Relaxed surfaces of Fe5Ti4Sb4 (P-43m)

Miller indices refer to the conventional cell with roughly a = 6.0 Å. A slab's termination, or an adsorbate's site, needn't be the most stable one. Unless it was free, the lattice is the bulk crystal's, which may come from another functional.

A (100) slab (10 Fe, 8 Sb and 8 Ti atoms, net moment 6.6 μB), relaxed in r2SCAN with the first 10 atoms held:
26
Lattice="5.9969 0 0 0 5.9969 0 0 0 26.6938" pbc="T T F"
Ti 1.526 1.526 11.875
Sb 4.459 1.538 11.887
Sb 1.538 4.459 11.887
Ti 4.47 4.47 11.875
Fe 0 0 13.347
Fe 2.998 2.998 13.347
Sb 1.538 1.538 14.807
Ti 4.47 1.526 14.819
Ti 1.526 4.47 14.819
Sb 4.459 4.459 14.807
Fe 0 0 7.562
Sb 1.603 1.603 8.724
Sb 4.394 4.394 8.724
Ti 4.5 1.497 8.9
Ti 1.497 4.5 8.9
Fe 0 0 10.26
Fe 2.998 0 10.328
Fe 0 2.998 10.328
Fe 0 0 16.37
Fe 2.998 0 16.369
Fe 0 2.998 16.369
Ti 1.532 1.532 17.738
Ti 4.465 4.465 17.738
Sb 4.495 1.502 17.949
Sb 1.502 4.495 17.949
Fe 2.998 2.998 19.424

A (100) slab (10 Fe, 8 Sb and 8 Ti atoms, net moment 7.3 μB), relaxed in r2SCAN with the first 13 atoms held:
26
Lattice="5.9969 0 0 0 5.9969 0 0 0 25.2337" pbc="T T F"
Fe 0 0 10.348
Fe 2.998 0 10.348
Fe 0 2.998 10.348
Ti 1.526 1.526 11.875
Sb 4.459 1.538 11.887
Sb 1.538 4.459 11.887
Ti 4.47 4.47 11.875
Fe 0 0 13.347
Fe 2.998 2.998 13.347
Sb 1.538 1.538 14.807
Ti 4.47 1.526 14.819
Ti 1.526 4.47 14.819
Sb 4.459 4.459 14.807
Fe 2.998 2.998 7.186
Fe 0 0 7.426
Sb 1.556 1.556 8.761
Sb 4.441 4.441 8.761
Ti 4.504 1.493 8.908
Ti 1.493 4.504 8.908
Fe 0 0 16.436
Fe 2.998 0 16.392
Fe 0 2.998 16.392
Ti 1.488 1.488 17.781
Ti 4.509 4.509 17.781
Sb 4.452 1.545 17.981
Sb 1.545 4.452 17.981

A (110) slab (15 Fe, 12 Sb and 12 Ti atoms, net moment 12.3 μB), relaxed in r2SCAN with the first 13 atoms held:
39
Lattice="5.9969 0 0 0 8.4809 0 0 0 25.3564" pbc="T T F"
Fe 2.998 0 11.59
Sb 1.538 2.065 11.59
Ti 4.47 2.082 11.59
Fe 0 4.24 11.59
Fe 2.998 4.24 11.59
Sb 1.538 6.416 11.59
Ti 4.47 6.399 11.59
Ti 1.526 0 13.672
Sb 4.459 0 13.655
Fe 0 2.12 13.711
Ti 1.526 4.24 13.749
Fe 0 6.361 13.711
Sb 4.459 4.24 13.766
Fe 2.948 4.24 7.125
Fe 5.892 0 7.231
Fe 3.175 0 7.276
Sb 1.518 2.098 7.274
Sb 1.518 6.383 7.274
Ti 4.532 2.098 7.554
Ti 4.532 6.383 7.554
Ti 1.493 4.24 9.415
Sb 4.444 4.24 9.435
Ti 1.574 0 9.494
Fe 0.009 2.124 9.471
Fe 0.009 6.357 9.471
Sb 4.519 0 9.607
Sb 1.575 2.162 15.787
Ti 4.516 2.185 15.815
Sb 1.575 6.319 15.787
Ti 4.516 6.296 15.815
Fe 3.037 0 15.877
Fe 5.966 0 15.927
Fe 2.988 4.24 15.873
Ti 1.487 4.24 17.788
Ti 1.503 0 17.886
Fe 5.955 2.09 17.864
Fe 5.955 6.391 17.864
Sb 4.444 4.24 18.039
Sb 4.434 0 18.2

A (111) slab (15 Fe, 12 Sb and 12 Ti atoms, net moment 13.3 μB), relaxed in r2SCAN with the first 13 atoms held:
39
Lattice="8.4809 0 0 4.2405 7.3447 0 0 0 24.2685" pbc="T T F"
Fe 8.481 4.896 10.812
Sb 4.24 2.448 11.61
Sb 8.481 2.384 11.7
Sb 6.305 6.152 11.7
Sb 10.656 6.152 11.7
Fe 0 0 12.543
Fe 4.24 0 12.543
Fe 2.12 3.672 12.543
Fe 6.361 3.672 12.543
Ti 2.082 1.202 13.393
Ti 6.399 1.202 13.393
Ti 4.24 4.941 13.393
Ti 8.481 4.896 13.456
Fe 0 0 7.632
Sb 8.481 4.896 8.131
Sb 2.175 1.256 8.198
Sb 6.306 1.256 8.198
Sb 4.24 4.833 8.198
Fe 4.24 2.448 8.942
Fe 8.481 2.429 9.023
Fe 6.344 6.13 9.023
Fe 10.617 6.13 9.023
Ti 4.24 0.008 9.93
Ti 2.127 3.668 9.93
Ti 6.354 3.668 9.93
Ti 0 0 10.053
Fe 4.24 2.448 14.341
Sb 0 0 15.076
Sb 6.436 3.716 15.194
Sb 10.526 3.716 15.194
Sb 8.481 7.258 15.194
Fe 2.129 1.229 15.961
Fe 6.352 1.229 15.961
Fe 4.24 4.886 15.961
Fe 8.481 4.896 16.172
Ti 8.481 2.298 16.735
Ti 6.231 6.195 16.735
Ti 10.731 6.195 16.735
Ti 4.24 2.448 16.82

A (210) slab (20 Fe, 16 Sb and 16 Ti atoms, net moment 14.3 μB), relaxed in r2SCAN with the first 22 atoms held:
52
Lattice="5.9969 0 0 0 13.4095 0 0 0 26.7685" pbc="T T F"
Fe 0 4.023 11.373
Fe 0 10.728 11.373
Fe 2.998 10.728 11.373
Ti 1.526 6.046 12.007
Sb 4.459 6.052 11.991
Sb 1.538 12.791 12.061
Ti 4.47 12.776 12.055
Fe 2.998 1.341 12.714
Fe 0 8.046 12.714
Sb 1.538 3.3 13.367
Ti 4.47 3.316 13.372
Ti 1.526 10.045 13.421
Sb 4.459 10.04 13.437
Fe 0 5.364 14.055
Fe 2.998 5.364 14.055
Fe 0 12.069 14.055
Ti 1.526 0.683 14.689
Sb 4.459 0.688 14.673
Sb 1.538 7.428 14.743
Ti 4.47 7.412 14.737
Fe 0 2.682 15.396
Fe 2.998 9.387 15.396
Fe 2.944 12.014 7.328
Sb 1.446 0.649 7.871
Ti 4.449 0.528 8.292
Fe 3.151 2.645 8.591
Fe 5.837 2.668 8.571
Sb 1.499 4.666 9.27
Sb 4.508 11.282 9.288
Ti 4.51 4.562 9.547
Ti 1.561 11.526 9.453
Fe 2.966 6.744 9.807
Fe 0.015 13.393 10.044
Ti 1.566 1.991 10.709
Sb 1.522 8.701 10.668
Sb 4.513 1.954 10.835
Ti 4.494 8.752 10.805
Ti 1.502 4.707 16.028
Sb 1.581 11.391 15.983
Ti 4.515 11.351 16.028
Sb 4.438 4.715 16.166
Fe 5.969 6.733 16.686
Fe 3.034 0.008 16.8
Fe 5.924 0.037 16.93
Ti 4.426 2.096 17.245
Ti 1.463 8.803 17.256
Sb 1.547 2.157 17.491
Sb 4.428 8.702 17.475
Fe 5.989 10.786 17.96
Ti 1.524 12.57 18.656
Sb 4.347 12.472 19.054
Fe 5.859 1.108 19.151

A (221) slab (30 Fe, 24 Sb and 24 Ti atoms, net moment 29.7 μB), relaxed in r2SCAN with the first 30 atoms held:
78
Lattice="8.4809 0 0 4.2405 12.7214 0 0 0 26.7261" pbc="T T F"
Ti 8.481 4.986 11.308
Sb 6.416 11.345 11.348
Sb 10.546 11.345 11.348
Ti 4.24 4.96 11.38
Fe 0 0 11.835
Fe 4.24 0 11.835
Ti 2.159 1.388 12.325
Ti 6.322 1.388 12.325
Sb 8.481 7.756 12.269
Sb 4.24 7.719 12.373
Fe 8.481 2.827 12.834
Fe 6.361 9.188 12.834
Fe 10.601 9.188 12.834
Sb 2.175 4.277 13.347
Sb 6.305 4.277 13.347
Ti 8.481 10.64 13.307
Ti 4.24 10.614 13.379
Fe 4.24 5.654 13.834
Fe 8.481 5.654 13.834
Sb 4.24 0.688 14.268
Ti 6.322 7.042 14.324
Ti 10.64 7.042 14.324
Sb 8.481 0.651 14.372
Fe 2.12 2.12 14.833
Fe 6.361 2.12 14.833
Fe 8.481 8.481 14.833
Ti 4.24 3.572 15.306
Sb 6.305 9.931 15.346
Sb 10.656 9.931 15.346
Ti 8.481 3.547 15.378
Sb 2.181 0.163 7.4
Sb 6.3 0.163 7.4
Fe 8.481 1.432 7.764
Fe 4.24 1.732 7.847
Sb 4.24 9.203 8.257
Sb 8.481 9.296 8.388
Ti 2.073 2.869 8.58
Ti 6.408 2.869 8.58
Fe 4.24 4.247 8.726
Fe 6.338 10.671 8.78
Fe 10.624 10.671 8.78
Sb 2.105 5.669 9.324
Sb 6.376 5.669 9.324
Ti 8.481 12.132 9.346
Ti 4.24 12.09 9.367
Fe 8.481 7.073 9.631
Fe 4.24 7.083 9.78
Sb 8.481 2.093 10.335
Ti 6.367 8.504 10.316
Ti 10.594 8.504 10.316
Sb 4.24 2.116 10.473
Fe 4.24 9.913 10.84
Fe 2.109 3.53 10.866
Fe 6.372 3.53 10.866
Fe 4.24 11.313 15.886
Fe 8.481 11.297 15.882
Sb 4.24 6.354 16.21
Ti 2.076 0.026 16.335
Ti 6.404 0.026 16.335
Sb 8.481 6.341 16.394
Fe 4.24 1.357 16.921
Fe 6.322 7.792 16.912
Fe 10.639 7.792 16.912
Sb 2.093 2.908 17.304
Sb 6.388 2.908 17.304
Ti 4.24 9.214 17.277
Ti 8.481 9.158 17.347
Fe 8.481 4.221 17.815
Fe 4.24 4.305 17.85
Ti 2.144 5.615 18.169
Ti 6.337 5.615 18.169
Sb 4.24 11.963 18.398
Sb 8.481 11.838 18.517
Fe 2.185 0.702 18.76
Fe 6.296 0.702 18.76
Fe 4.24 7.094 18.76
Ti 8.481 2.093 19.03
Ti 4.24 2.239 19.213

A (310) slab (30 Fe, 24 Sb and 24 Ti atoms, net moment 21.6 μB), relaxed in r2SCAN with the first 39 atoms held:
78
Lattice="5.9969 0 0 0 18.9639 0 0 0 28.9229" pbc="T T F"
Fe 0 2.845 12.091
Sb 1.538 7.536 12.066
Ti 4.47 7.551 12.074
Fe 0 12.327 12.091
Sb 1.538 17.117 12.116
Ti 4.47 17.102 12.108
Fe 2.998 0 13.039
Ti 1.526 4.758 13.005
Sb 4.459 4.766 12.99
Fe 0 9.482 13.039
Fe 2.998 9.482 13.039
Ti 1.526 14.206 13.074
Sb 4.459 14.198 13.089
Sb 1.538 1.847 13.963
Ti 4.47 1.862 13.97
Fe 0 6.637 13.987
Sb 1.538 11.428 14.012
Ti 4.47 11.413 14.005
Fe 0 16.119 13.987
Fe 0 3.793 14.936
Fe 2.998 3.793 14.936
Fe 2.998 13.275 14.936
Ti 1.526 18.033 14.901
Sb 4.459 18.04 14.886
Ti 1.526 8.517 14.97
Sb 4.459 8.509 14.985
Fe 0 0.948 15.884
Sb 1.538 5.739 15.908
Ti 4.47 5.724 15.901
Fe 0 10.43 15.884
Sb 1.538 15.122 15.859
Ti 4.47 15.137 15.867
Fe 2.998 7.586 16.832
Ti 1.526 12.344 16.798
Sb 4.459 12.351 16.783
Fe 0 17.067 16.832
Fe 2.998 17.067 16.832
Ti 1.526 2.827 16.866
Sb 4.459 2.82 16.881
Fe 2.941 17.013 7.324
Sb 1.456 0.004 8.154
Ti 4.455 18.784 8.55
Fe 3.16 1.882 9.142
Fe 5.839 1.898 9.125
Fe 3.011 11.34 9.178
Sb 4.506 16.005 9.154
Ti 1.558 16.237 9.347
Sb 1.507 3.769 10.103
Sb 1.514 13.22 10.112
Fe 0.013 17.998 10.204
Ti 4.472 13.252 10.323
Ti 4.528 3.686 10.363
Fe 2.975 5.723 10.972
Ti 1.563 0.925 11.144
Sb 4.505 10.387 11.056
Fe 0.015 15.14 11.119
Fe 2.997 15.152 11.131
Sb 4.511 0.882 11.263
Ti 1.54 10.473 11.258
Fe 5.965 4.757 17.737
Ti 4.515 9.437 17.738
Sb 1.576 9.481 17.696
Ti 4.506 18.96 17.699
Sb 1.613 0.126 17.825
Fe 5.989 14.226 17.789
Ti 1.438 6.734 18.595
Ti 1.475 16.074 18.667
Sb 4.415 6.6 18.795
Fe 3.032 11.369 18.791
Fe 5.922 11.376 18.917
Sb 4.393 16.111 18.853
Ti 4.429 13.356 19.546
Fe 0.024 17.97 19.451
Fe 5.983 8.593 19.569
Sb 1.54 13.381 19.797
Ti 1.511 10.269 20.51
Sb 4.335 10.107 20.886
Fe 5.846 12.114 21.287
